Relaxed point defects in BaSrO2 (R-3m)

Each is one defect in a periodic cell, named by the atoms that it adds and removes. Nearby atoms may have rearranged, and its site needn't be the most stable one. Unless it was free, the lattice is the bulk crystal's, which may come from another functional.

One interstitial O atom (Ba12O25Sr12), loosely relaxed in r2SCAN:
49
Lattice="-7.5508 2.1797 -6.2068 -1.8877 -7.629 -6.2068 -9.4385 1.0899 6.2068" pbc="T T T"
Sr -9.469 -3.212 -9.312
O -5.797 -5.474 -7.985
O -9.45 -5.38 -7.885
O -11.313 -2.129 -7.873
O -7.473 -2.145 -7.794
Ba -4.024 -4.468 -6.465
Ba -15.075 -4.297 -6.166
Ba -11.337 -4.322 -6.201
Ba -7.606 -4.312 -6.2
Ba -9.421 -1.037 -6.232
Ba -1.893 -7.526 -6.142
Ba -5.627 -1.077 -6.148
O -7.563 0.04 -4.569
O -7.529 -6.482 -4.516
O -3.821 -6.542 -4.525
O -17 -3.164 -4.533
O -13.187 -3.216 -4.525
O -9.439 -3.216 -4.539
O -5.722 -3.242 -4.526
O -11.317 0.041 -4.536
Sr -13.204 -5.46 -3.136
Sr -9.413 -5.352 -3.073
Sr -5.643 -5.396 -3.115
Sr -3.775 -2.163 -3.106
Sr -15.134 -2.097 -3.136
Sr -11.325 -2.139 -3.103
Sr -7.556 -2.126 -3.092
Sr -13.161 1.133 -3.075
Sr -9.431 1.127 -3.089
Sr -5.695 1.117 -3.12
O -11.343 -4.314 -1.67
O -13.216 -1.06 -1.663
O -5.65 -1.07 -1.677
O -7.583 -4.284 -1.604
O -9.432 -1.042 -1.631
O -1.847 -0.974 -1.577
O -11.32 2.176 -1.603
O -14.996 2.286 -1.563
Ba -9.478 -3.192 0.018
Ba -5.67 -3.234 0.009
Ba -11.315 -0.007 0.019
Ba -3.799 -0.004 0.002
Ba -7.543 0.054 0.019
O -11.872 -2.461 1.261
O -7.5 -2.095 1.68
O -13.172 1.089 1.666
O -9.374 1.164 1.688
O -10.87 -1.858 2.126
Sr -9.181 -0.897 3.279

One interstitial O atom (Ba12O25Sr12, charge +2, atomic moments summing to 1.7 μB), loosely relaxed in r2SCAN:
49
Lattice="-7.5508 2.1797 -6.2068 -1.8877 -7.629 -6.2068 -9.4385 1.0899 6.2068" pbc="T T T"
Sr -9.488 -3.252 -9.329
O -9.48 -5.382 -7.885
O -5.754 -5.435 -7.925
O -11.375 -2.124 -7.853
O -7.575 -2.125 -7.865
Ba -1.932 -7.6 -6.192
Ba -15.111 -4.388 -6.214
Ba -11.375 -4.34 -6.226
Ba -7.618 -4.323 -6.216
Ba -13.231 -1.074 -6.162
Ba -9.465 -1.054 -6.232
Ba -5.656 -1.103 -6.18
O -7.576 -6.513 -4.573
O -3.809 -6.513 -4.567
O -17.053 -3.247 -4.593
O -13.279 -3.245 -4.562
O -9.48 -3.247 -4.569
O -5.731 -3.234 -4.55
O -11.353 0.036 -4.567
O -7.58 0.026 -4.569
Sr -13.252 -5.463 -3.155
Sr -9.452 -5.428 -3.171
Sr -15.193 -2.118 -3.165
Sr -7.615 -2.129 -3.158
Sr -5.668 -5.398 -3.134
Sr -11.365 -2.16 -3.145
Sr -13.202 1.111 -3.106
Sr -9.476 1.11 -3.106
Sr -5.739 1.156 -3.121
Sr -3.994 -2.033 -2.983
O -7.525 -4.356 -1.73
O -11.354 -4.336 -1.683
O -13.253 -1.081 -1.69
O -9.489 -1.09 -1.69
O -1.94 -1.062 -1.695
O -15.089 2.235 -1.651
O -5.772 -1.029 -1.639
O -11.349 2.147 -1.638
Ba -9.332 -3.363 -0.228
Ba -13.36 -3.341 -0.222
Ba -11.351 -0.036 -0.016
Ba -7.621 0.011 -0.009
Ba -3.828 0.025 0.04
O -10.666 -2.246 1.623
O -7.556 -2.142 1.649
O -12.07 -2.176 1.691
O -13.259 1.117 1.665
O -9.47 1.113 1.664
Sr -9.317 -0.969 3.205

One interstitial O atom (Ba12O25Sr12, charge +1, atomic moments summing to 0.9 μB), loosely relaxed in r2SCAN:
49
Lattice="-7.5508 2.1797 -6.2068 -1.8877 -7.629 -6.2068 -9.4385 1.0899 6.2068" pbc="T T T"
Sr -9.471 -3.226 -9.304
O -5.786 -5.471 -7.981
O -9.447 -5.384 -7.884
O -11.313 -2.126 -7.869
O -7.486 -2.142 -7.807
Ba -4.017 -4.457 -6.471
Ba -15.081 -4.301 -6.182
Ba -11.331 -4.324 -6.192
Ba -7.606 -4.316 -6.196
Ba -9.421 -1.038 -6.208
Ba -1.887 -7.532 -6.141
Ba -5.618 -1.072 -6.142
O -7.552 0.043 -4.561
O -7.525 -6.484 -4.528
O -3.816 -6.528 -4.531
O -17.01 -3.173 -4.542
O -13.198 -3.218 -4.517
O -9.437 -3.217 -4.54
O -5.71 -3.244 -4.534
O -11.317 0.046 -4.544
Sr -13.203 -5.453 -3.143
Sr -5.65 -5.396 -3.103
Sr -9.405 -5.35 -3.076
Sr -3.797 -2.161 -3.1
Sr -15.138 -2.099 -3.146
Sr -11.329 -2.132 -3.108
Sr -7.559 -2.133 -3.095
Sr -13.148 1.131 -3.074
Sr -9.439 1.122 -3.091
Sr -5.68 1.119 -3.113
O -11.337 -4.313 -1.669
O -13.223 -1.057 -1.668
O -5.653 -1.068 -1.674
O -7.581 -4.281 -1.606
O -9.425 -1.043 -1.637
O -1.857 -0.986 -1.599
O -11.313 2.185 -1.608
O -14.998 2.283 -1.565
Ba -9.473 -3.19 0.025
Ba -5.672 -3.23 0.017
Ba -11.314 -0.008 0.016
Ba -3.803 0 0.006
Ba -7.543 0.053 0.011
O -11.877 -2.459 1.288
O -7.504 -2.09 1.686
O -13.176 1.09 1.66
O -9.38 1.152 1.688
O -10.88 -1.867 2.142
Sr -9.171 -0.894 3.27
